Relaxed structures from a DFT study of vanadium on Mo's site in free-standing monolayer 2H-MoS2

They can include metastable forms and reference structures, such as a clean host or a free molecule. Learned potentials proposed many of the starting structures, and made any amorphous part.

A slab (Mo35S72V, charge +2, net moment 1 μB), relaxed in HSE06:
108
Lattice="18.902 0 0 -9.451 16.3696 0 0 0 19" pbc="T T F"
S 3.155 1.822 7.944
S 9.448 1.818 7.95
S 14.172 4.547 7.948
S -1.574 4.566 7.948
S 7.877 4.551 7.95
S 0 7.278 7.949
S 3.151 7.279 7.949
S 6.305 7.273 7.95
S 12.6 7.278 7.949
S -1.575 10.007 7.95
S 1.578 10.002 7.95
S 7.877 10.004 7.95
S 11.028 10.001 7.949
S -6.284 12.726 7.945
S 6.286 12.719 7.941
S -1.574 15.463 7.949
S 1.573 15.459 7.949
S 4.707 15.45 7.945
S -0.005 1.801 7.982
S 6.306 1.819 7.951
S 12.599 1.824 7.952
S 15.758 1.812 7.956
S 1.583 4.547 7.954
S 4.726 4.547 7.95
S 11.029 4.547 7.95
S -3.148 7.276 7.952
S 9.449 7.273 7.951
S -4.726 9.999 7.951
S 4.723 9.997 7.951
S -3.143 12.73 7.951
S -0.002 12.729 7.95
S 3.144 12.731 7.951
S 9.447 12.738 7.959
S -7.888 15.463 7.984
S -4.723 15.46 7.952
S 7.896 15.472 7.999
V 0.031 0.014 9.5
Mo 3.156 0.015 9.5
Mo 12.596 0.004 9.5
Mo 1.58 2.719 9.5
Mo 4.73 2.726 9.5
Mo 7.877 2.736 9.5
Mo 11.019 2.726 9.5
Mo 14.185 2.728 9.5
Mo -1.565 2.762 9.5
Mo 0.006 5.46 9.5
Mo 3.155 5.466 9.5
Mo 6.298 5.454 9.5
Mo 9.457 5.453 9.5
Mo 12.602 5.462 9.5
Mo 15.741 5.453 9.5
Mo -4.723 8.181 9.5
Mo -1.573 8.192 9.5
Mo 1.572 8.182 9.5
Mo 4.731 8.179 9.5
Mo 7.875 8.189 9.5
Mo 11.024 8.182 9.5
Mo -6.302 10.915 9.5
Mo -3.152 10.909 9.5
Mo 0.006 10.909 9.5
Mo 3.148 10.915 9.5
Mo 6.298 10.908 9.5
Mo 9.456 10.912 9.5
Mo -7.841 13.627 9.5
Mo -4.718 13.637 9.5
Mo -1.573 13.648 9.5
Mo 1.568 13.64 9.5
Mo 4.727 13.635 9.5
Mo 7.838 13.62 9.5
Mo -3.15 16.367 9.5
Mo 0.004 16.368 9.5
Mo 6.26 16.354 9.5
S -0.005 1.802 11.018
S 6.306 1.819 11.049
S 12.599 1.824 11.048
S 15.758 1.812 11.043
S 1.583 4.547 11.046
S 4.726 4.547 11.05
S 11.029 4.547 11.05
S -3.148 7.276 11.048
S 9.449 7.273 11.049
S -4.726 9.999 11.049
S 4.723 9.997 11.048
S -3.143 12.73 11.049
S -0.002 12.729 11.05
S 3.144 12.731 11.048
S 9.448 12.737 11.041
S -7.887 15.463 11.016
S -4.723 15.46 11.048
S 7.896 15.472 11.001
S 3.155 1.823 11.056
S 9.448 1.818 11.05
S 14.172 4.547 11.051
S -1.574 4.566 11.051
S 7.876 4.551 11.05
S 0 7.278 11.051
S 3.151 7.279 11.051
S 6.305 7.273 11.05
S 12.6 7.278 11.051
S -1.575 10.007 11.05
S 1.578 10.002 11.05
S 7.877 10.004 11.05
S 11.028 10.001 11.051
S -6.284 12.726 11.055
S 6.286 12.719 11.059
S -1.574 15.463 11.051
S 1.573 15.459 11.051
S 4.707 15.45 11.055

A slab (Mo35S72V, charge -1), relaxed in r2SCAN+rVV10:
108
Lattice="19.0338 0 0 -9.5169 16.4837 0 0 0 19" pbc="T T F"
S 3.169 1.829 7.945
S 6.342 1.828 7.947
S 9.517 1.829 7.945
S 12.692 1.829 7.945
S 15.866 1.829 7.943
S -1.582 4.573 7.943
S 1.582 4.573 7.944
S 4.755 4.577 7.947
S 7.929 4.578 7.946
S 11.104 4.578 7.946
S 14.279 4.578 7.945
S -3.17 7.325 7.945
S 0 7.325 7.945
S 3.17 7.325 7.946
S 6.343 7.326 7.946
S 9.517 7.327 7.946
S 12.691 7.327 7.945
S -4.758 10.075 7.945
S -1.586 10.073 7.945
S 1.586 10.073 7.944
S 4.758 10.075 7.945
S 7.93 10.077 7.946
S 11.104 10.077 7.946
S -6.347 12.827 7.944
S -3.173 12.821 7.946
S 0 12.82 7.944
S 3.173 12.821 7.944
S 6.348 12.827 7.942
S 9.518 12.825 7.943
S -4.765 15.566 7.944
S -1.588 15.566 7.945
S 1.588 15.566 7.944
S 4.766 15.567 7.942
S 0.001 1.786 7.974
S -7.969 15.59 7.974
S 7.971 15.59 7.973
V 0 0 9.5
Mo 3.172 0.002 9.501
Mo 15.863 0.002 9.499
Mo 1.588 2.744 9.501
Mo 4.757 2.746 9.501
Mo 7.93 2.745 9.501
Mo 11.104 2.745 9.5
Mo 14.278 2.746 9.499
Mo 17.447 2.745 9.5
Mo -3.168 5.494 9.5
Mo 0 5.493 9.501
Mo 3.167 5.493 9.501
Mo 6.342 5.494 9.501
Mo 9.517 5.494 9.5
Mo 12.692 5.495 9.5
Mo -4.756 8.243 9.5
Mo -1.585 8.242 9.5
Mo 1.585 8.242 9.501
Mo 4.756 8.243 9.501
Mo 7.929 8.243 9.5
Mo 11.104 8.243 9.5
Mo -6.343 10.993 9.5
Mo -3.171 10.989 9.5
Mo 0 10.989 9.5
Mo 3.171 10.989 9.5
Mo 6.342 10.993 9.5
Mo 9.516 10.992 9.5
Mo -4.759 13.737 9.501
Mo -1.585 13.735 9.5
Mo 1.586 13.735 9.499
Mo 4.76 13.737 9.499
Mo 7.934 13.736 9.499
Mo 11.1 13.736 9.5
Mo -3.175 16.479 9.501
Mo 0 16.481 9.5
Mo 3.176 16.479 9.499
S 0 1.785 11.026
S -7.97 15.59 11.027
S 7.971 15.59 11.026
S 3.169 1.829 11.057
S 6.343 1.828 11.056
S 9.518 1.829 11.055
S 12.692 1.828 11.054
S 15.866 1.829 11.055
S -1.582 4.573 11.057
S 1.581 4.572 11.058
S 4.755 4.577 11.056
S 7.929 4.578 11.055
S 11.105 4.578 11.054
S 14.279 4.578 11.054
S -3.17 7.325 11.055
S 0 7.325 11.056
S 3.17 7.325 11.056
S 6.343 7.327 11.055
S 9.517 7.327 11.055
S 12.691 7.327 11.055
S -4.758 10.075 11.056
S -1.585 10.073 11.056
S 1.586 10.073 11.056
S 4.758 10.075 11.055
S 7.929 10.077 11.054
S 11.104 10.077 11.055
S -6.347 12.827 11.058
S -3.172 12.82 11.056
S 0.001 12.82 11.056
S 3.173 12.821 11.054
S 6.347 12.827 11.056
S 9.517 12.825 11.057
S -4.765 15.567 11.058
S -1.587 15.566 11.056
S 1.588 15.566 11.055
S 4.766 15.566 11.056

A slab (Mo35S72V, charge -1), relaxed in HSE06:
108
Lattice="18.902 0 0 -9.451 16.3696 0 0 0 19" pbc="T T F"
S 0 1.77 7.983
S 3.148 1.817 7.952
S 6.299 1.816 7.953
S 9.451 1.817 7.953
S 12.604 1.816 7.953
S 15.755 1.817 7.952
S -1.571 4.54 7.951
S 1.571 4.54 7.951
S 4.722 4.546 7.953
S 7.875 4.546 7.954
S 11.028 4.546 7.953
S 14.18 4.546 7.953
S -3.148 7.274 7.953
S 0 7.274 7.953
S 3.148 7.274 7.953
S 6.299 7.276 7.953
S 9.451 7.277 7.954
S 12.603 7.276 7.953
S -4.726 10.006 7.953
S -1.575 10.004 7.952
S 1.575 10.003 7.952
S 4.725 10.006 7.953
S 7.875 10.007 7.954
S 11.027 10.007 7.954
S -6.304 12.739 7.952
S -3.152 12.732 7.953
S 0 12.731 7.952
S 3.152 12.733 7.953
S 6.305 12.739 7.951
S 9.451 12.735 7.952
S -7.918 15.484 7.983
S -4.734 15.46 7.951
S -1.577 15.459 7.953
S 1.577 15.459 7.953
S 4.734 15.46 7.951
S 7.918 15.485 7.983
V 0 0 9.5
Mo 3.149 0.004 9.5
Mo 15.754 0.004 9.5
Mo 1.578 2.724 9.5
Mo 4.724 2.727 9.5
Mo 7.875 2.726 9.5
Mo 11.027 2.726 9.499
Mo 14.178 2.727 9.5
Mo 17.325 2.724 9.5
Mo -3.146 5.455 9.5
Mo 0 5.454 9.5
Mo 3.146 5.455 9.5
Mo 6.299 5.456 9.5
Mo 9.451 5.456 9.5
Mo 12.603 5.457 9.5
Mo -4.724 8.186 9.5
Mo -1.574 8.185 9.5
Mo 1.574 8.185 9.5
Mo 4.723 8.186 9.5
Mo 7.875 8.186 9.5
Mo 11.027 8.186 9.5
Mo -6.299 10.917 9.5
Mo -3.15 10.913 9.499
Mo 0 10.913 9.499
Mo 3.15 10.913 9.5
Mo 6.299 10.917 9.5
Mo 9.451 10.915 9.5
Mo -4.727 13.642 9.5
Mo -1.575 13.64 9.499
Mo 1.575 13.64 9.499
Mo 4.728 13.642 9.5
Mo 7.881 13.641 9.5
Mo 11.022 13.641 9.5
Mo -3.153 16.366 9.5
Mo 0 16.367 9.499
Mo 3.154 16.366 9.5
S 0 1.77 11.017
S 3.148 1.817 11.048
S 6.299 1.816 11.046
S 9.451 1.817 11.046
S 12.604 1.816 11.046
S 15.755 1.817 11.048
S -1.571 4.54 11.048
S 1.571 4.54 11.048
S 4.722 4.546 11.046
S 7.875 4.546 11.046
S 11.027 4.546 11.046
S 14.18 4.546 11.046
S -3.148 7.274 11.047
S 0 7.274 11.046
S 3.148 7.274 11.047
S 6.299 7.276 11.046
S 9.451 7.277 11.046
S 12.603 7.276 11.046
S -4.725 10.006 11.047
S -1.575 10.004 11.047
S 1.575 10.004 11.047
S 4.725 10.006 11.047
S 7.875 10.007 11.046
S 11.027 10.007 11.046
S -6.304 12.739 11.049
S -3.151 12.732 11.046
S 0 12.731 11.047
S 3.152 12.732 11.046
S 6.305 12.739 11.049
S 9.451 12.735 11.049
S -7.917 15.484 11.018
S -4.733 15.46 11.049
S -1.577 15.459 11.046
S 1.577 15.459 11.046
S 4.733 15.46 11.049
S 7.918 15.485 11.017

A slab (Mo35S72V, charge -2, net moment 1 μB), relaxed in r2SCAN+rVV10:
108
Lattice="19.0338 0 0 -9.5169 16.4837 0 0 0 19" pbc="T T F"
S 3.167 1.828 7.946
S 6.342 1.828 7.947
S 9.517 1.83 7.947
S 12.692 1.828 7.948
S 15.866 1.828 7.946
S -1.583 4.572 7.945
S 1.582 4.572 7.944
S 4.754 4.578 7.947
S 7.928 4.577 7.948
S 11.106 4.577 7.948
S 14.279 4.578 7.947
S -3.17 7.324 7.947
S 0 7.325 7.947
S 3.169 7.324 7.947
S 6.344 7.326 7.947
S 9.517 7.329 7.948
S 12.69 7.326 7.947
S -4.759 10.076 7.947
S -1.587 10.072 7.947
S 1.587 10.073 7.947
S 4.759 10.076 7.947
S 7.929 10.077 7.947
S 11.104 10.077 7.948
S -6.348 12.826 7.945
S -3.173 12.82 7.947
S 0 12.821 7.947
S 3.173 12.821 7.947
S 6.348 12.827 7.945
S 9.517 12.826 7.946
S -4.766 15.567 7.945
S -1.589 15.566 7.947
S 1.589 15.566 7.947
S 4.766 15.567 7.945
S 0 1.786 7.974
S -7.969 15.589 7.974
S 7.969 15.589 7.975
V 0 -0.001 9.5
Mo 3.17 0.001 9.5
Mo 15.864 0 9.5
Mo -1.586 2.744 9.5
Mo 1.586 2.744 9.499
Mo 4.756 2.745 9.5
Mo 7.929 2.744 9.5
Mo 11.105 2.744 9.5
Mo 14.279 2.745 9.5
Mo -3.168 5.492 9.5
Mo 0 5.492 9.5
Mo 3.167 5.492 9.5
Mo 6.341 5.494 9.5
Mo 9.517 5.494 9.5
Mo 12.692 5.494 9.5
Mo -4.757 8.243 9.5
Mo -1.585 8.241 9.5
Mo 1.585 8.241 9.5
Mo 4.756 8.242 9.5
Mo 7.929 8.244 9.5
Mo 11.104 8.244 9.5
Mo -6.344 10.994 9.5
Mo -3.172 10.989 9.5
Mo 0 10.989 9.5
Mo 3.172 10.99 9.5
Mo 6.344 10.994 9.5
Mo 9.516 10.992 9.5
Mo -7.933 13.737 9.5
Mo -4.761 13.737 9.5
Mo -1.587 13.735 9.5
Mo 1.587 13.735 9.5
Mo 4.761 13.738 9.5
Mo 7.933 13.737 9.5
Mo -3.177 16.48 9.5
Mo 0 16.481 9.5
Mo 3.177 16.48 9.5
S 0 1.786 11.024
S -7.969 15.59 11.025
S 7.97 15.589 11.025
S 3.167 1.828 11.053
S 6.342 1.828 11.052
S 9.517 1.83 11.052
S 12.692 1.828 11.052
S 15.867 1.828 11.054
S -1.582 4.572 11.055
S 1.582 4.571 11.055
S 4.754 4.577 11.052
S 7.928 4.577 11.051
S 11.105 4.577 11.052
S 14.279 4.578 11.052
S -3.17 7.324 11.053
S 0 7.325 11.053
S 3.169 7.323 11.052
S 6.344 7.326 11.052
S 9.517 7.329 11.052
S 12.69 7.326 11.052
S -4.759 10.076 11.053
S -1.587 10.072 11.053
S 1.587 10.072 11.053
S 4.759 10.076 11.053
S 7.929 10.077 11.052
S 11.104 10.077 11.052
S -6.349 12.827 11.055
S -3.173 12.82 11.053
S 0 12.821 11.053
S 3.173 12.82 11.053
S 6.349 12.827 11.055
S 9.517 12.826 11.054
S -4.767 15.568 11.055
S -1.589 15.566 11.053
S 1.589 15.566 11.053
S 4.766 15.567 11.056

A slab (Mo35S72V, charge +1, net moment 2 μB), relaxed in rev-vdW-DF2:
108
Lattice="19.0201 0 0 -9.5101 16.4719 0 0 0 19" pbc="T T F"
S 3.175 1.833 7.929
S 6.342 1.829 7.932
S 9.508 1.832 7.931
S 12.68 1.832 7.933
S 15.851 1.827 7.934
S -1.582 4.584 7.932
S 1.586 4.576 7.935
S 4.755 4.579 7.932
S 7.927 4.577 7.93
S 11.095 4.574 7.931
S 14.262 4.578 7.931
S -3.17 7.321 7.932
S -0.001 7.326 7.93
S 3.172 7.324 7.93
S 6.34 7.319 7.931
S 9.509 7.321 7.931
S 12.681 7.321 7.93
S -4.755 10.066 7.932
S -1.583 10.067 7.93
S 1.584 10.065 7.931
S 4.752 10.065 7.931
S 7.926 10.065 7.933
S 11.095 10.063 7.931
S -6.331 12.81 7.931
S -3.166 12.808 7.93
S -0.002 12.812 7.931
S 3.168 12.81 7.931
S 6.331 12.805 7.929
S 9.508 12.815 7.934
S -4.754 15.557 7.935
S -1.581 15.557 7.93
S 1.582 15.555 7.931
S 4.746 15.553 7.93
S -0.003 1.8 7.969
S -7.953 15.569 7.969
S 7.955 15.574 7.977
V 0.014 0.008 9.5
Mo 3.17 0.007 9.5
Mo 9.511 0.001 9.5
Mo 12.675 0.001 9.5
Mo 1.59 2.741 9.5
Mo 4.756 2.746 9.5
Mo 7.925 2.747 9.5
Mo 11.093 2.744 9.5
Mo 14.27 2.746 9.5
Mo -1.586 2.759 9.5
Mo 0.002 5.497 9.5
Mo 3.171 5.496 9.5
Mo 6.342 5.489 9.5
Mo 9.511 5.492 9.5
Mo 12.679 5.493 9.5
Mo 15.847 5.49 9.5
Mo -4.754 8.237 9.5
Mo -1.586 8.239 9.5
Mo 1.585 8.235 9.5
Mo 4.756 8.237 9.5
Mo 7.923 8.235 9.5
Mo 11.096 8.234 9.5
Mo -3.167 10.979 9.5
Mo 0.001 10.982 9.5
Mo 3.167 10.981 9.5
Mo 6.339 10.977 9.5
Mo 9.513 10.985 9.5
Mo 12.678 10.979 9.5
Mo -7.912 13.718 9.5
Mo -4.749 13.725 9.5
Mo -1.586 13.727 9.5
Mo 1.583 13.725 9.5
Mo 4.754 13.726 9.5
Mo 7.908 13.715 9.5
Mo -3.165 16.47 9.5
Mo 6.323 16.464 9.5
S -0.003 1.8 11.031
S -7.953 15.569 11.031
S 7.955 15.574 11.023
S 3.175 1.833 11.071
S 6.342 1.829 11.068
S 9.508 1.832 11.069
S 12.68 1.832 11.067
S 15.851 1.826 11.066
S -1.582 4.584 11.068
S 1.586 4.576 11.065
S 4.755 4.579 11.068
S 7.927 4.577 11.069
S 11.095 4.574 11.068
S 14.262 4.578 11.069
S -3.17 7.321 11.068
S -0.001 7.326 11.07
S 3.172 7.324 11.07
S 6.34 7.319 11.069
S 9.509 7.321 11.068
S 12.681 7.321 11.07
S -4.755 10.066 11.068
S -1.583 10.067 11.07
S 1.584 10.065 11.069
S 4.752 10.065 11.069
S 7.926 10.065 11.067
S 11.095 10.063 11.069
S -6.331 12.809 11.069
S -3.166 12.808 11.07
S -0.002 12.812 11.069
S 3.168 12.81 11.068
S 6.331 12.805 11.071
S 9.508 12.815 11.066
S -4.754 15.557 11.065
S -1.581 15.557 11.07
S 1.582 15.555 11.069
S 4.746 15.553 11.07

A slab (Mo80S162V, charge +1, net moment 2 μB), relaxed in r2SCAN+rVV10:
243
Lattice="28.5506 0 0 -14.2753 24.7256 0 0 0 19" pbc="T T F"
S 3.176 1.833 7.942
S 6.348 1.832 7.945
S 9.519 1.833 7.944
S 12.69 1.833 7.944
S 15.86 1.832 7.944
S 19.03 1.833 7.943
S 22.203 1.833 7.946
S 25.378 1.828 7.947
S -1.585 4.591 7.946
S 1.588 4.585 7.947
S 4.761 4.583 7.945
S 7.934 4.581 7.943
S 11.104 4.579 7.944
S 14.275 4.58 7.944
S 17.446 4.58 7.944
S 20.617 4.58 7.945
S 23.789 4.582 7.944
S -3.174 7.331 7.945
S 0 7.335 7.943
S 3.175 7.332 7.943
S 6.347 7.327 7.944
S 9.518 7.327 7.944
S 12.69 7.327 7.944
S 15.861 7.326 7.944
S 19.031 7.327 7.944
S 22.204 7.329 7.943
S -4.76 10.076 7.944
S -1.586 10.078 7.943
S 1.587 10.076 7.944
S 4.76 10.076 7.944
S 7.933 10.074 7.944
S 11.104 10.072 7.944
S 14.275 10.073 7.944
S 17.447 10.073 7.944
S 20.619 10.073 7.944
S -6.344 12.821 7.944
S -3.173 12.821 7.944
S 0 12.822 7.944
S 3.173 12.822 7.944
S 6.345 12.82 7.944
S 9.517 12.819 7.944
S 12.69 12.819 7.944
S 15.861 12.818 7.944
S 19.033 12.82 7.944
S -7.93 15.565 7.944
S -4.758 15.568 7.944
S -1.585 15.568 7.944
S 1.586 15.568 7.944
S 4.757 15.567 7.944
S 7.93 15.566 7.944
S 11.102 15.564 7.943
S 14.275 15.566 7.945
S 17.449 15.565 7.944
S -9.514 18.312 7.945
S -6.341 18.313 7.944
S -3.171 18.314 7.944
S 0 18.315 7.944
S 3.172 18.315 7.944
S 6.342 18.312 7.943
S 9.513 18.31 7.944
S 12.69 18.312 7.946
S 15.862 18.311 7.944
S -11.09 21.056 7.944
S -7.924 21.059 7.944
S -4.755 21.062 7.944
S -1.584 21.063 7.944
S 1.585 21.062 7.944
S 4.754 21.062 7.943
S 7.924 21.059 7.945
S 11.09 21.054 7.942
S 14.273 21.067 7.949
S -9.51 23.809 7.947
S -6.338 23.809 7.943
S -3.17 23.81 7.944
S -0.001 23.811 7.944
S 3.17 23.811 7.944
S 6.338 23.809 7.944
S 9.504 23.805 7.943
S -0.002 1.81 7.98
S -12.71 23.819 7.982
S 12.713 23.823 7.989
V 0.01 0.008 9.498
Mo 3.179 0.005 9.5
Mo 6.353 -0.001 9.5
Mo 9.521 0.001 9.5
Mo 12.689 0.001 9.5
Mo 15.86 0.001 9.5
Mo 19.031 0.001 9.5
Mo 22.199 0 9.5
Mo 1.59 2.749 9.499
Mo 4.758 2.748 9.5
Mo 7.933 2.75 9.5
Mo 11.105 2.748 9.5
Mo 14.276 2.749 9.5
Mo 17.446 2.749 9.5
Mo 20.615 2.747 9.5
Mo 23.796 2.748 9.5
Mo -1.585 2.764 9.5
Mo 0.002 5.503 9.5
Mo 3.176 5.502 9.5
Mo 6.348 5.495 9.5
Mo 9.519 5.496 9.5
Mo 12.689 5.496 9.5
Mo 15.86 5.495 9.5
Mo 19.032 5.496 9.5
Mo 22.205 5.498 9.5
Mo 25.372 5.498 9.5
Mo -4.76 8.245 9.5
Mo -1.586 8.247 9.5
Mo 1.587 8.245 9.5
Mo 4.761 8.245 9.5
Mo 7.932 8.243 9.5
Mo 11.104 8.241 9.5
Mo 14.276 8.242 9.5
Mo 17.446 8.243 9.5
Mo 20.618 8.242 9.5
Mo -6.346 10.99 9.5
Mo -3.173 10.99 9.5
Mo 0.001 10.991 9.5
Mo 3.173 10.991 9.5
Mo 6.346 10.989 9.5
Mo 9.518 10.989 9.5
Mo 12.689 10.988 9.5
Mo 15.861 10.988 9.5
Mo 19.033 10.989 9.5
Mo -7.93 13.735 9.5
Mo -4.758 13.736 9.5
Mo -1.586 13.737 9.5
Mo 1.586 13.736 9.5
Mo 4.759 13.737 9.5
Mo 7.93 13.735 9.5
Mo 11.103 13.734 9.5
Mo 14.276 13.734 9.5
Mo 17.446 13.735 9.5
Mo -9.515 16.481 9.5
Mo -6.345 16.482 9.5
Mo -3.172 16.483 9.5
Mo 0.001 16.484 9.5
Mo 3.172 16.484 9.5
Mo 6.344 16.481 9.5
Mo 9.516 16.481 9.5
Mo 12.686 16.48 9.5
Mo 15.864 16.481 9.5
Mo -7.926 19.228 9.5
Mo -4.756 19.231 9.5
Mo -1.586 19.231 9.5
Mo 1.586 19.231 9.5
Mo 4.757 19.23 9.5
Mo 7.926 19.227 9.5
Mo 11.101 19.225 9.5
Mo 14.277 19.234 9.5
Mo 17.447 19.225 9.5
Mo -12.668 21.968 9.5
Mo -9.51 21.976 9.5
Mo -6.341 21.978 9.5
Mo -3.17 21.978 9.5
Mo 0.001 21.979 9.5
Mo 3.17 21.979 9.5
Mo 6.339 21.977 9.5
Mo 9.512 21.975 9.5
Mo 12.667 21.963 9.5
Mo 11.081 24.719 9.5
S -0.002 1.809 11.018
S -12.711 23.82 11.016
S 12.714 23.823 11.01
S 3.176 1.833 11.057
S 6.348 1.832 11.054
S 9.519 1.833 11.056
S 12.69 1.833 11.056
S 15.86 1.832 11.056
S 19.03 1.833 11.057
S 22.203 1.833 11.054
S 25.379 1.828 11.053
S -1.585 4.591 11.054
S 1.588 4.584 11.052
S 4.76 4.583 11.055
S 7.934 4.58 11.057
S 11.104 4.579 11.056
S 14.275 4.58 11.056
S 17.446 4.58 11.056
S 20.617 4.58 11.055
S 23.789 4.582 11.056
S -3.174 7.331 11.055
S 0 7.335 11.057
S 3.175 7.332 11.057
S 6.347 7.327 11.056
S 9.518 7.327 11.056
S 12.69 7.327 11.056
S 15.861 7.326 11.056
S 19.031 7.327 11.057
S 22.204 7.329 11.057
S -4.76 10.076 11.056
S -1.586 10.077 11.057
S 1.587 10.076 11.056
S 4.76 10.076 11.057
S 7.933 10.074 11.056
S 11.104 10.072 11.056
S 14.275 10.073 11.056
S 17.447 10.073 11.057
S 20.619 10.073 11.056
S -6.344 12.821 11.057
S -3.173 12.821 11.056
S 0 12.822 11.056
S 3.173 12.822 11.056
S 6.345 12.82 11.056
S 9.517 12.819 11.056
S 12.69 12.819 11.056
S 15.861 12.818 11.057
S 19.033 12.82 11.056
S -7.93 15.565 11.056
S -4.758 15.568 11.056
S -1.585 15.568 11.056
S 1.586 15.568 11.056
S 4.757 15.567 11.056
S 7.93 15.566 11.056
S 11.102 15.564 11.057
S 14.275 15.566 11.055
S 17.449 15.565 11.056
S -9.514 18.312 11.055
S -6.341 18.313 11.056
S -3.171 18.314 11.056
S 0 18.315 11.056
S 3.172 18.315 11.056
S 6.342 18.312 11.057
S 9.513 18.31 11.056
S 12.69 18.312 11.054
S 15.862 18.311 11.056
S -11.09 21.056 11.056
S -7.924 21.059 11.056
S -4.755 21.062 11.056
S -1.584 21.063 11.056
S 1.585 21.062 11.056
S 4.754 21.062 11.057
S 7.924 21.059 11.055
S 11.09 21.054 11.058
S 14.273 21.067 11.051
S -9.51 23.81 11.053
S -6.338 23.809 11.057
S -3.17 23.81 11.057
S -0.001 23.811 11.056
S 3.17 23.811 11.056
S 6.338 23.809 11.056
S 9.504 23.805 11.057

A slab (Mo35S72V, net moment 1 μB), relaxed in rev-vdW-DF2:
108
Lattice="19.0201 0 0 -9.5101 16.4719 0 0 0 19" pbc="T T F"
S 3.169 1.829 7.933
S 6.341 1.829 7.934
S 9.51 1.83 7.932
S 12.679 1.83 7.933
S 15.852 1.829 7.933
S -1.584 4.583 7.934
S 1.584 4.582 7.934
S 4.755 4.576 7.933
S 7.925 4.576 7.933
S 11.095 4.576 7.933
S 14.265 4.577 7.933
S -3.17 7.324 7.932
S 0 7.327 7.931
S 3.17 7.324 7.932
S 6.34 7.321 7.932
S 9.51 7.321 7.933
S 12.68 7.321 7.932
S -4.753 10.065 7.932
S -1.584 10.067 7.932
S 1.584 10.067 7.932
S 4.753 10.065 7.932
S 7.924 10.066 7.934
S 11.096 10.066 7.934
S -6.334 12.809 7.934
S -3.165 12.809 7.932
S 0 12.81 7.932
S 3.165 12.808 7.932
S 6.334 12.809 7.934
S 9.51 12.812 7.933
S -4.75 15.553 7.934
S -1.583 15.555 7.932
S 1.583 15.555 7.932
S 4.749 15.552 7.934
S 0 1.8 7.975
S -7.95 15.571 7.974
S 7.951 15.572 7.975
V 0.001 -0.001 9.499
Mo 3.18 -0.002 9.5
Mo 6.344 -0.002 9.5
Mo 9.51 -0.001 9.5
Mo 12.676 -0.001 9.5
Mo 4.753 2.744 9.5
Mo 7.925 2.745 9.5
Mo 11.095 2.745 9.5
Mo 14.268 2.744 9.5
Mo -1.588 2.756 9.5
Mo 1.588 2.754 9.5
Mo -3.171 5.495 9.5
Mo 0 5.498 9.5
Mo 3.171 5.495 9.5
Mo 6.34 5.491 9.5
Mo 9.51 5.491 9.5
Mo 12.68 5.491 9.5
Mo -4.755 8.237 9.5
Mo -1.585 8.238 9.5
Mo 1.585 8.238 9.5
Mo 4.754 8.236 9.5
Mo 7.925 8.236 9.5
Mo 11.095 8.236 9.5
Mo -6.337 10.979 9.5
Mo -3.168 10.98 9.5
Mo 0 10.981 9.5
Mo 3.168 10.98 9.5
Mo 6.337 10.978 9.5
Mo 9.51 10.984 9.5
Mo -7.919 13.719 9.5
Mo -4.749 13.723 9.5
Mo -1.583 13.725 9.5
Mo 1.583 13.725 9.5
Mo 4.749 13.723 9.5
Mo 7.919 13.72 9.5
Mo 6.33 16.469 9.5
S 0 1.8 11.024
S -7.951 15.571 11.025
S 7.951 15.572 11.024
S 3.169 1.83 11.067
S 6.341 1.829 11.067
S 9.51 1.83 11.068
S 12.68 1.83 11.067
S 15.852 1.829 11.066
S -1.584 4.583 11.066
S 1.584 4.582 11.066
S 4.754 4.576 11.067
S 7.925 4.576 11.068
S 11.095 4.576 11.068
S 14.265 4.576 11.067
S -3.17 7.324 11.068
S 0 7.326 11.068
S 3.17 7.323 11.068
S 6.34 7.321 11.068
S 9.51 7.321 11.068
S 12.68 7.321 11.068
S -4.753 10.065 11.068
S -1.584 10.067 11.069
S 1.584 10.067 11.069
S 4.753 10.065 11.068
S 7.924 10.066 11.067
S 11.096 10.066 11.067
S -6.334 12.809 11.066
S -3.165 12.809 11.069
S 0 12.81 11.069
S 3.165 12.809 11.069
S 6.334 12.809 11.066
S 9.51 12.813 11.067
S -4.75 15.553 11.066
S -1.583 15.556 11.069
S 1.583 15.556 11.068
S 4.749 15.552 11.066
